Relaxed structures from a DFT study of In in place of Al at the 180° domain wall on (21-30) in wurtzite AlN

They can include metastable forms and reference structures, such as a clean host or a free molecule. Learned potentials proposed many of the starting structures, and made any amorphous part.

The defect with the wall at one place (Al107InN108), relaxed in r2SCAN+rVV10:
216
Lattice="9.9454 0 0 0 8.2116 0 -0.0002 2.931 27.5021" pbc="T T T"
N 2.647 0.241 0.375
N 7.619 0.241 0.375
Al 4.561 0.252 0.381
Al 9.533 0.252 0.38
N 0.16 1.983 0.713
Al 2.074 1.97 0.717
N 5.132 1.983 0.714
Al 7.047 1.97 0.716
N 2.643 5.527 1.395
Al 4.562 5.53 1.404
N 7.615 5.527 1.395
Al 9.535 5.53 1.401
N 0.173 7.278 1.707
Al 2.059 7.272 1.7
N 5.146 7.278 1.709
Al 7.031 7.272 1.7
N 2.656 2.59 2.386
Al 4.546 2.588 2.381
N 7.629 2.59 2.386
Al 9.519 2.588 2.379
N 0.171 4.34 2.72
Al 2.062 4.346 2.717
N 5.143 4.34 2.724
Al 7.034 4.346 2.717
N 2.652 7.866 3.396
Al 4.548 7.868 3.402
N 7.624 7.866 3.396
Al 9.52 7.868 3.399
N 0.166 1.413 3.732
Al 2.063 1.411 3.737
N 5.138 1.413 3.737
Al 7.035 1.411 3.737
N 2.652 4.931 4.411
Al 4.548 4.931 4.415
N 7.624 4.931 4.412
Al 9.52 4.931 4.408
N 0.165 6.689 4.745
Al 2.064 6.691 4.747
N 5.138 6.69 4.75
Al 7.036 6.691 4.748
N 2.652 1.998 5.428
Al 4.548 1.998 5.428
N 7.624 1.998 5.428
Al 9.522 1.997 5.422
N 0.166 3.756 5.751
Al 2.063 3.758 5.761
N 5.138 3.756 5.764
Al 7.034 3.757 5.762
N 2.651 7.277 6.441
Al 4.548 7.277 6.442
N 7.623 7.276 6.442
Al 9.521 7.276 6.437
N 0.165 0.822 6.772
Al 2.062 0.824 6.779
N 5.137 0.824 6.782
Al 7.034 0.824 6.78
Al 9.518 4.345 7.434
N 2.653 4.345 7.45
Al 4.548 4.344 7.455
N 7.622 4.345 7.453
N 0.164 6.097 7.785
Al 2.063 6.101 7.792
N 5.136 6.103 7.796
Al 7.033 6.102 7.794
N 2.649 1.412 8.474
Al 4.547 1.411 8.474
N 7.624 1.41 8.472
Al 9.523 1.408 8.462
N 0.163 3.174 8.772
Al 2.059 3.174 8.801
N 5.139 3.171 8.807
Al 7.034 3.17 8.805
N 2.65 6.688 9.484
Al 4.547 6.689 9.488
N 7.622 6.686 9.489
Al 9.519 6.679 9.475
N 0.163 8.427 9.8
Al 2.06 8.444 9.823
N 5.138 8.447 9.826
Al 7.033 8.446 9.823
N 2.658 3.772 10.487
Al 4.543 3.767 10.493
N 7.617 3.754 10.504
Al 9.519 3.762 10.455
N 0.157 5.518 10.846
Al 2.059 5.52 10.843
N 5.14 5.52 10.847
Al 7.035 5.516 10.848
N 2.658 9.02 11.518
Al 4.544 9.025 11.521
N 7.615 9.04 11.52
Al 9.519 9.022 11.481
N 0.229 2.534 11.678
Al 2.097 2.578 11.827
N 5.09 2.583 11.849
Al 6.977 2.578 11.836
N 2.655 6.115 12.529
Al 4.542 6.117 12.533
N 7.618 6.1 12.548
Al 9.519 6.148 12.534
N 0.153 7.902 12.877
Al 2.053 7.867 12.879
N 5.141 7.869 12.887
Al 7.034 7.865 12.879
N 2.624 3.174 13.56
Al 4.535 3.171 13.566
N 7.413 3.167 13.557
In 9.521 3.17 13.563
N 5.094 4.946 13.905
Al 6.976 4.948 13.91
Al 2.096 4.964 13.914
N 0.232 5.116 13.937
N 2.659 8.423 14.582
Al 4.535 8.437 14.591
N 7.622 8.447 14.582
Al 9.514 8.418 14.614
Al 2.115 1.967 14.925
N 5.066 1.983 14.918
Al 6.977 1.964 14.901
N 0.221 1.868 15.035
N 2.656 5.538 15.602
N 7.61 5.521 15.578
Al 4.557 5.554 15.592
Al 9.529 5.563 15.611
Al 2.063 7.262 15.929
N 5.139 7.279 15.928
Al 7.048 7.26 15.921
N 0.149 7.273 15.964
Al 0.294 2.583 16.736
N 2.211 2.594 16.704
Al 5.208 2.596 16.695
N 7.128 2.572 16.672
Al 2.759 4.327 17.032
N 4.672 4.338 17.022
Al 7.711 4.3 17.012
N 9.631 4.316 17.018
Al 0.26 7.882 17.727
N 2.181 7.877 17.706
Al 5.237 7.873 17.71
N 7.157 7.867 17.699
Al 2.772 9.616 18.026
N 4.654 9.618 18.029
Al 7.734 9.616 18.007
N 9.621 9.625 18.05
Al 0.274 4.933 18.69
N 2.165 4.939 18.698
Al 5.254 4.934 18.691
N 7.144 4.93 18.689
Al 2.762 6.694 19.029
N 4.654 6.686 19.034
Al 7.736 6.688 19.026
N 9.626 6.684 19.04
Al 0.275 10.213 19.732
N 2.172 10.213 19.717
Al 5.25 10.213 19.717
N 7.144 10.21 19.707
Al 2.76 3.76 20.049
N 4.657 3.76 20.045
Al 7.734 3.756 20.045
N 9.631 3.761 20.05
Al 0.274 7.275 20.731
N 2.171 7.277 20.726
Al 5.247 7.276 20.726
N 7.143 7.274 20.721
Al 2.76 9.036 21.065
N 4.658 9.035 21.063
Al 7.731 9.034 21.059
N 9.629 9.032 21.071
Al 0.273 4.345 21.741
N 2.17 4.346 21.739
Al 5.245 4.344 21.737
N 7.143 4.344 21.735
Al 2.76 6.104 22.077
N 4.657 6.102 22.076
Al 7.731 6.103 22.075
N 9.628 6.102 22.079
Al 0.272 9.622 22.761
N 2.17 9.623 22.757
Al 5.245 9.622 22.756
N 7.143 9.622 22.753
Al 2.76 3.171 23.087
N 4.656 3.171 23.089
Al 7.733 3.171 23.085
N 9.629 3.171 23.09
Al 0.273 6.689 23.768
N 2.17 6.688 23.768
Al 5.245 6.689 23.766
N 7.142 6.687 23.767
Al 2.761 8.445 24.103
N 4.657 8.446 24.107
Al 7.733 8.444 24.101
N 9.629 8.446 24.109
Al 0.274 3.756 24.785
N 2.165 3.761 24.779
Al 5.247 3.755 24.784
N 7.137 3.76 24.777
Al 2.762 5.513 25.122
N 4.652 5.511 25.117
Al 7.734 5.513 25.121
N 9.624 5.511 25.117
Al 0.276 9.041 25.804
N 2.162 9.035 25.795
Al 5.249 9.041 25.803
N 7.135 9.034 25.794
Al 2.746 10.783 26.099
N 4.665 10.786 26.107
Al 7.718 10.783 26.099
N 9.637 10.786 26.107
Al 0.261 6.131 26.786
N 2.176 6.118 26.789
Al 5.234 6.13 26.786
N 7.148 6.117 26.789
Al 2.747 7.849 27.122
Al 7.719 7.849 27.121
N 4.661 7.86 27.128
N 9.633 7.86 27.127

The defect with the wall at one place (Al107InN108), relaxed in r2SCAN+rVV10:
216
Lattice="9.9454 0 0 0 8.2116 0 -0.0002 2.931 27.5021" pbc="T T T"
N 2.646 0.241 0.375
N 7.619 0.241 0.375
Al 4.56 0.252 0.38
Al 9.533 0.252 0.38
N 0.159 1.983 0.712
Al 2.074 1.97 0.716
N 5.132 1.983 0.713
Al 7.046 1.97 0.716
N 2.643 5.527 1.395
Al 4.562 5.53 1.403
N 7.615 5.527 1.395
Al 9.534 5.53 1.401
N 0.173 7.278 1.707
Al 2.059 7.272 1.7
N 5.145 7.278 1.709
Al 7.031 7.272 1.7
N 2.656 2.59 2.385
Al 4.546 2.588 2.381
N 7.629 2.59 2.386
Al 9.519 2.588 2.379
N 0.171 4.341 2.72
Al 2.062 4.346 2.717
N 5.143 4.341 2.724
Al 7.034 4.346 2.717
N 2.652 7.866 3.396
Al 4.548 7.868 3.402
N 7.624 7.866 3.397
Al 9.52 7.868 3.4
N 0.166 1.413 3.732
Al 2.063 1.412 3.737
N 5.138 1.414 3.736
Al 7.036 1.412 3.737
N 2.653 4.931 4.411
Al 4.548 4.931 4.415
N 7.625 4.931 4.412
Al 9.521 4.931 4.409
N 0.166 6.689 4.746
Al 2.065 6.691 4.747
Al 7.037 6.691 4.749
N 5.139 6.69 4.75
N 2.653 1.999 5.427
Al 4.55 1.998 5.428
N 7.625 1.999 5.428
Al 9.523 1.998 5.422
N 0.167 3.756 5.752
Al 2.064 3.758 5.761
N 5.139 3.757 5.765
Al 7.035 3.758 5.763
N 2.652 7.277 6.441
Al 4.549 7.277 6.443
N 7.625 7.277 6.443
Al 9.523 7.277 6.438
N 0.167 0.823 6.772
Al 2.064 0.825 6.779
N 5.138 0.825 6.782
Al 7.036 0.825 6.78
Al 9.52 4.345 7.435
N 2.655 4.345 7.451
Al 4.55 4.344 7.455
N 7.623 4.345 7.455
N 0.166 6.098 7.786
Al 2.064 6.102 7.792
N 5.138 6.103 7.796
Al 7.035 6.103 7.795
N 2.651 1.413 8.473
Al 4.549 1.412 8.474
N 7.626 1.411 8.473
Al 9.525 1.41 8.462
N 0.165 3.175 8.774
Al 2.062 3.175 8.803
N 5.141 3.172 8.808
Al 7.036 3.171 8.807
N 2.653 6.688 9.485
Al 4.55 6.689 9.489
N 7.624 6.686 9.49
Al 9.521 6.68 9.476
N 0.165 8.428 9.8
Al 2.062 8.445 9.822
N 5.141 8.447 9.825
Al 7.036 8.447 9.823
N 2.661 3.772 10.488
Al 4.546 3.768 10.494
N 7.62 3.755 10.508
Al 9.521 3.764 10.457
N 0.159 5.52 10.849
Al 2.062 5.521 10.844
N 5.143 5.521 10.848
Al 7.038 5.518 10.85
N 2.662 9.02 11.516
Al 4.547 9.025 11.519
N 7.619 9.042 11.519
Al 9.521 9.022 11.48
N 0.233 2.534 11.679
Al 2.102 2.577 11.83
N 5.094 2.582 11.849
Al 6.981 2.579 11.842
N 2.658 6.117 12.531
Al 4.546 6.116 12.538
Al 9.524 6.149 12.54
N 7.621 6.105 12.551
N 0.158 7.906 12.878
Al 2.058 7.872 12.878
N 5.145 7.871 12.884
Al 7.038 7.873 12.882
N 2.624 3.167 13.563
Al 4.544 3.17 13.563
N 7.414 3.166 13.563
In 9.528 3.166 13.563
N 5.091 4.948 13.909
Al 6.979 4.95 13.904
Al 2.1 4.962 13.909
N 0.23 5.117 13.944
N 2.661 8.428 14.58
Al 4.543 8.431 14.587
Al 9.522 8.415 14.614
N 7.626 8.454 14.583
N 5.098 1.982 14.935
Al 6.98 1.978 14.946
Al 2.099 1.973 14.956
N 0.238 1.874 15.075
N 2.666 5.52 15.623
Al 4.541 5.527 15.624
N 7.626 5.509 15.595
Al 9.515 5.541 15.639
Al 2.065 7.264 15.921
N 5.134 7.268 15.92
Al 7.05 7.263 15.912
N 0.147 7.265 15.959
N 2.66 2.606 16.621
Al 4.559 2.613 16.613
N 7.615 2.586 16.601
Al 9.536 2.591 16.648
N 0.153 4.334 16.946
Al 2.071 4.33 16.94
N 5.141 4.342 16.94
Al 7.051 4.324 16.933
Al 0.261 7.885 17.719
N 2.176 7.871 17.699
Al 5.233 7.873 17.699
N 7.147 7.858 17.694
Al 2.752 9.597 18.046
N 4.668 9.605 18.04
Al 7.708 9.588 18.047
N 9.618 9.602 18.076
Al 0.257 4.941 18.728
N 2.175 4.94 18.717
Al 5.235 4.94 18.721
N 7.156 4.935 18.712
Al 2.761 6.685 19.022
N 4.648 6.688 19.028
Al 7.736 6.682 19.022
N 9.621 6.689 19.038
Al 0.274 10.212 19.725
N 2.165 10.215 19.715
Al 5.245 10.211 19.709
N 7.133 10.213 19.716
Al 2.758 3.761 20.041
N 4.65 3.755 20.045
Al 7.732 3.757 20.041
N 9.622 3.754 20.053
Al 0.272 7.279 20.73
N 2.169 7.279 20.72
Al 5.244 7.279 20.723
N 7.141 7.277 20.719
Al 2.757 9.035 21.065
N 4.654 9.036 21.063
Al 7.729 9.034 21.065
N 9.626 9.035 21.073
Al 0.272 4.344 21.743
N 2.168 4.344 21.737
Al 5.244 4.342 21.738
N 7.139 4.343 21.736
Al 2.756 6.103 22.072
N 4.654 6.102 22.071
Al 7.728 6.102 22.072
N 9.626 6.101 22.076
Al 0.269 9.622 22.761
N 2.168 9.623 22.756
Al 5.242 9.622 22.756
N 7.14 9.623 22.756
Al 2.758 3.172 23.086
N 4.654 3.171 23.088
Al 7.73 3.171 23.086
N 9.626 3.171 23.091
Al 0.27 6.689 23.766
N 2.168 6.687 23.765
Al 5.243 6.689 23.763
N 7.14 6.687 23.765
Al 2.759 8.444 24.102
N 4.654 8.446 24.106
Al 7.731 8.444 24.102
N 9.627 8.445 24.11
Al 0.272 3.756 24.786
N 2.163 3.761 24.778
Al 5.245 3.755 24.784
N 7.136 3.76 24.778
Al 2.76 5.513 25.12
N 4.65 5.511 25.115
Al 7.732 5.513 25.12
N 9.622 5.511 25.116
Al 0.275 9.04 25.804
N 2.161 9.035 25.794
Al 5.247 9.04 25.802
N 7.133 9.034 25.794
Al 2.744 10.783 26.099
N 4.664 10.785 26.107
Al 7.716 10.783 26.099
N 9.636 10.785 26.107
Al 0.26 6.131 26.785
N 2.175 6.118 26.788
Al 5.232 6.13 26.785
N 7.147 6.118 26.788
Al 2.746 7.849 27.122
Al 7.718 7.848 27.122
N 4.66 7.86 27.127
N 9.632 7.86 27.127
